Relaxed point defects in GaCa3 (Pm-3m)

Each is one defect in a periodic cell, named by the atoms that it adds and removes. Nearby atoms may have rearranged, and its site needn't be the most stable one. Unless it was free, the lattice is the bulk crystal's, which may come from another functional.

One interstitial N atom (Ca12Ga4N, net moment 1.4 μB), relaxed in r2SCAN with the lattice free:
17
Lattice="4.8237 5.1865 5.0544 -9.6106 0.077 -10.2205 -0.0053 10.3382 10.1505" pbc="T T T"
Ca -7.571 3.361 -5.41
Ca -4.736 2.709 -3.165
Ca -2.546 5.539 -2.032
Ca -6.743 8.591 -0.064
Ga -4.673 10.212 1.422
Ca -2.695 5.198 1.743
Ca 0.175 2.762 1.864
N 2.388 2.654 2.541
Ca -4.872 12.982 2.978
Ca -2.153 10.451 3.145
Ga 0.145 9.312 4.772
Ca 1.928 6.888 5.082
Ga -4.743 10.595 5.085
Ca -2.034 10.084 6.879
Ca -0.035 13.108 8.346
Ga 0.062 10.415 10.017
Ca 2.954 12.187 10.402
